Relaxed structures: CdGeTeO6

The Ge and Te atoms of CdGeTeO6 were arranged in different patterns on the sites that they share. All patterns used one cell of 18 atoms with 4 of these sites, and the atoms and the lattice relaxed.

CdGeTeO6 (P312), relaxed in r2SCAN (VASP):
{"group": "P312", "cell": {"a": 5.054, "c": 4.883}, "sites": [["Cd", "1a", 0, 0, 0], ["Ge", "1d", "1/3", "2/3", 0.5], ["O", "6l", 0.0037, 0.373, 0.7162], ["Te", "1f", "2/3", "1/3", 0.5]]}

CdGeTeO6 (P312), relaxed in PBEsol (VASP):
{"group": "P312", "cell": {"a": 5.072, "c": 4.863}, "sites": [["Cd", "1a", 0, 0, 0], ["Ge", "1d", "1/3", "2/3", 0.5], ["O", "6l", 0.0051, 0.3733, 0.7192], ["Te", "1f", "2/3", "1/3", 0.5]]}

CdGeTeO6 (P-31c), relaxed in PBEsol (VASP):
{"group": "P-31c", "cell": {"a": 5.072, "c": 9.723}, "sites": [["Cd", "2b", 0, 0, 0], ["Ge", "2c", "1/3", "2/3", 0.25], ["O", "12i", 0.0052, 0.3733, 0.3596], ["Te", "2d", "1/3", "2/3", 0.75]]}

CdGeTeO6 (P-31m), relaxed in PBEsol (VASP):
{"group": "P-31m", "cell": {"a": 5.19, "c": 9.87}, "sites": [["Cd", "2e", 0, 0, 0.1759], ["Ge", "2c", "1/3", "2/3", 0], ["O", "6k", 0, 0.3706, 0.61], ["O", "6k", 0, 0.3887, 0.1068], ["Te", "2d", "1/3", "2/3", 0.5]]}
